Relaxed surfaces of RuPd3O8 (R-3m)

Miller indices refer to the conventional cell with roughly a = 6.0 Å, c = 14.8 Å. A slab's termination, or an adsorbate's site, needn't be the most stable one. Unless it was free, the lattice is the bulk crystal's, which may come from another functional.

A (01-12) slab (24 O, 9 Pd and 3 Ru atoms, net moment 4 μB), relaxed in r2SCAN with the first 16 atoms held:
36
Lattice="6.0627 0 0 0 6.0861 0 0 0 27.271" pbc="T T F"
O 0.225 3.043 11.505
O 2.865 3.043 11.471
Pd 1.551 1.522 11.64
Pd 1.551 4.565 11.64
O 0.236 0 11.81
O 2.877 0 11.775
O 1.542 1.301 13.646
O 1.542 4.785 13.646
Ru 0.047 0 13.788
Pd 3.078 0 13.788
O 4.614 1.301 13.93
O 4.614 4.785 13.93
O 3.28 0 15.8
O 5.92 0 15.766
Pd 4.606 1.522 15.935
Pd 4.606 4.565 15.935
O 4.506 0.147 6.383
Pd 4.433 1.924 6.807
Pd 5.165 4.697 7.204
O 5.957 2.943 7.51
O 2.945 2.871 7.578
O 4.52 4.287 9.25
Ru 3.088 2.994 9.413
Pd 6.06 2.987 9.51
O 4.48 1.781 9.595
O 1.549 4.321 9.627
O 1.538 1.697 9.666
O 5.907 3.043 15.927
O 3.336 3.043 16.151
O 4.672 1.743 17.905
O 4.672 4.342 17.905
O 1.788 1.844 18.036
Pd 0.201 3.043 18.002
O 1.788 4.242 18.037
Ru 3.128 3.043 18.319
O 3.53 3.042 19.935

A (01-12) slab (24 O, 9 Pd and 3 Ru atoms, net moment 5.6 μB), relaxed in r2SCAN with the first 12 atoms held:
36
Lattice="6.0627 0 0 0 6.0861 0 0 0 25.4694" pbc="T T F"
O 1.542 1.301 11.505
O 1.542 4.785 11.505
Ru 0.047 0 11.647
Pd 3.078 0 11.647
O 4.614 1.301 11.789
O 4.614 4.785 11.789
O 5.92 0 13.625
O 3.28 0 13.66
Pd 4.606 1.522 13.795
Pd 4.606 4.565 13.795
O 5.932 3.043 13.93
O 3.291 3.043 13.964
O 4.523 1.825 7.19
O 4.523 4.261 7.19
Pd 0.037 3.043 7.291
O 1.596 1.749 7.492
Ru 3.184 3.043 7.48
O 1.596 4.337 7.492
O 2.89 3.043 9.379
Pd 1.554 1.523 9.498
O 0.26 3.043 9.451
Pd 1.554 4.563 9.498
O 0.244 0 9.649
O 2.876 0 9.629
O 4.605 1.738 15.802
O 4.605 4.348 15.802
Pd 0.093 3.043 15.939
O 1.645 1.772 15.974
Ru 3.096 3.043 15.986
O 1.645 4.314 15.974
O 0.316 3.043 17.937
O 2.967 3.043 17.892
Pd 1.593 1.466 18.15
Pd 1.593 4.62 18.15
O 0.36 0 18.34
O 2.828 0 18.41

A (10-14) slab (32 O, 12 Pd and 4 Ru atoms, net moment 8 μB), relaxed in r2SCAN:
48
Lattice="6.0861 0 0 0 8.5905 0 0 0 26.5452" pbc="T T F"
O 1.672 4.209 7.583
O 0.229 1.385 8.036
O 4.37 3.445 7.983
Pd 0.267 8.15 8.34
Ru 2.808 3.962 8.767
Pd 4.65 1.687 8.894
O 2.978 6.094 8.949
O 6.035 6.278 8.928
O 2.817 2.244 9.345
Pd 4.473 6.384 10.222
O 1.225 8.326 10.207
Pd 1.453 6.318 10.273
O 4.625 8.564 10.292
O 1.666 4.345 10.386
O 4.273 4.427 10.369
O 5.99 6.604 11.549
O 2.98 6.295 11.6
Ru 5.997 8.572 11.611
O 6.035 1.967 11.93
Pd 2.995 4.287 11.873
O 3.018 2.287 11.997
O 1.247 0.044 13.129
O 4.72 0.092 13.155
Pd 1.481 2.058 13.26
Pd 4.524 2.088 13.285
O 1.677 4.054 13.391
O 4.29 4.103 13.416
O 6.061 1.859 14.549
O 2.992 2.18 14.615
Pd 6.038 8.45 14.672
Ru 2.954 4.165 14.934
O 6.023 6.442 14.945
O 2.947 6.133 14.996
O 1.23 8.31 16.176
O 4.709 8.392 16.16
O 1.582 4.173 16.253
O 4.268 4.411 16.338
Pd 1.43 6.353 16.323
Pd 4.496 6.419 16.272
O 5.86 1.903 17.201
O 2.992 6.459 17.617
O 6.021 6.643 17.596
Pd 1.607 2.459 17.651
Ru 5.851 0.185 17.778
Pd 3.31 4.587 18.205
O 3.272 2.762 18.509
O 1.327 0.702 18.563
O 4.715 8.527 18.962

A (0001) slab (48 O, 18 Pd and 6 Ru atoms, net moment 6.5 μB), relaxed in r2SCAN with the first 32 atoms held:
72
Lattice="6.0861 0 0 0 10.5414 0 0 0 29.2418" pbc="T T F"
O 0 2.012 12.151
O 1.301 4.265 12.151
O 4.785 4.265 12.151
O 3.043 7.282 12.151
O 1.742 9.536 12.151
O 4.344 9.536 12.151
O 3.043 1.757 12.318
O 0 7.028 12.318
Pd 3.043 0 13.32
Pd 1.522 2.635 13.32
Pd 4.565 2.635 13.32
Pd 0 5.271 13.32
Pd 1.522 7.906 13.32
Pd 4.565 7.906 13.32
O 0 3.514 14.322
O 3.043 8.785 14.322
O 1.742 1.006 14.489
O 4.344 1.006 14.489
O 3.043 3.259 14.489
O 1.301 6.277 14.489
O 4.785 6.277 14.489
O 0 8.53 14.489
Ru 3.043 1.757 15.79
Ru 0 7.028 15.79
O 3.043 0.255 17.091
O 1.742 2.508 17.091
O 4.344 2.508 17.091
O 0 5.525 17.091
O 1.301 7.779 17.091
O 4.785 7.779 17.091
O 0 0 17.258
O 3.043 5.271 17.258
O 3.942 5.658 7.028
O 4.722 0.573 7.253
O 5.818 3.338 7.29
O 3.093 8.626 7.356
O 0.06 8.721 7.371
Pd 6.066 1.529 8.196
Pd 4.229 4.143 8.16
Pd 1.255 4.291 8.214
Pd 2.896 6.78 8.174
Pd 4.639 9.498 8.321
Pd 1.526 9.477 8.356
O 2.767 5.069 9.116
O 0.064 10.408 9.285
O 1.13 2.625 9.427
O 1.846 7.906 9.531
O 3.095 10.202 9.527
O 4.567 3.013 9.766
O 0.136 5.048 9.828
O 4.505 8.079 9.785
Ru 5.995 3.544 10.764
Ru 3.127 8.755 10.791
Pd 1.504 0.867 18.264
Pd 4.565 0.88 18.254
Pd 3.038 3.505 18.259
Pd 4.563 6.15 18.26
Pd 1.515 6.153 18.259
Pd 0.007 8.794 18.255
O 3.026 1.734 19.263
O 6.081 7.044 19.267
O 0.023 1.472 19.406
O 1.74 4.519 19.436
O 4.335 4.528 19.441
O 3.046 6.768 19.44
O 1.288 9.823 19.405
O 4.746 9.76 19.453
Ru 3.029 5.267 20.721
Ru 5.912 10.451 20.844
O 5.113 1.113 21.687
O 0.479 9.17 21.697
O 3.027 5.267 22.353

A (10-11) slab (48 O, 18 Pd and 6 Ru atoms, net moment 12 μB), relaxed in r2SCAN:
72
Lattice="6.0627 0 0 -0.0469 10.5278 0 0 0 29.3182" pbc="T T F"
Pd 4.551 6.159 7.197
O 3.209 5.371 8.552
O 5.928 5.424 8.613
O 4.567 7.728 8.633
O 0.188 0.115 8.698
O 4.573 2.645 8.709
O 1.485 7.9 8.733
O 3.007 0.119 8.781
O 1.635 2.581 8.813
Ru 2.99 1.73 9.592
Pd 0.028 1.761 9.723
Pd 4.556 4.388 9.715
Ru -0.03 7.037 9.706
Pd 3.014 7.023 9.724
Pd 1.497 9.684 9.724
O 1.533 0.874 10.721
O 4.551 6.161 10.701
O 3.258 3.384 10.846
O 4.497 1.165 10.851
O 5.852 3.437 10.899
O 1.479 6.375 10.856
O 0.146 8.613 10.874
O 2.818 8.629 10.909
Pd 4.531 2.641 12.169
Pd 1.475 7.883 12.184
O 3.206 1.861 13.483
O 5.845 1.877 13.536
O 4.529 4.152 13.538
O 0.14 7.117 13.495
O 2.79 7.134 13.535
O 1.467 9.399 13.528
O 1.454 4.363 13.678
O 4.462 9.625 13.681
Pd 4.512 0.859 14.659
Pd 2.987 3.494 14.657
Ru 6.015 3.491 14.656
Pd 1.457 6.123 14.659
Ru 2.962 8.755 14.662
Pd 5.99 8.753 14.662
O 4.515 2.621 15.637
O 1.46 7.884 15.64
O 1.447 2.847 15.79
O 0.124 5.113 15.784
O 2.774 5.129 15.823
O 4.448 8.094 15.78
O 3.132 10.369 15.782
O 5.771 10.385 15.836
Pd 1.439 4.363 17.134
Pd 4.446 9.605 17.149
O 0.096 3.617 18.409
O 2.768 3.634 18.444
O 3.124 8.809 18.419
O 4.526 0.553 18.467
O 1.435 5.871 18.462
O 5.718 8.862 18.472
O 1.428 0.845 18.597
O 4.426 6.086 18.617
Pd 1.417 2.562 19.595
Ru 2.944 5.21 19.612
Pd 5.963 5.223 19.594
Pd 4.421 7.858 19.604
Pd 2.886 10.485 19.596
Ru 5.987 10.516 19.726
O 6.017 1.599 20.537
O 1.279 9.665 20.505
O 2.773 1.604 20.62
O 1.429 4.346 20.586
O 4.404 9.601 20.609
O 4.41 4.518 20.685
O 3.049 6.822 20.705
O 5.768 6.875 20.766
Pd 4.426 6.087 22.122
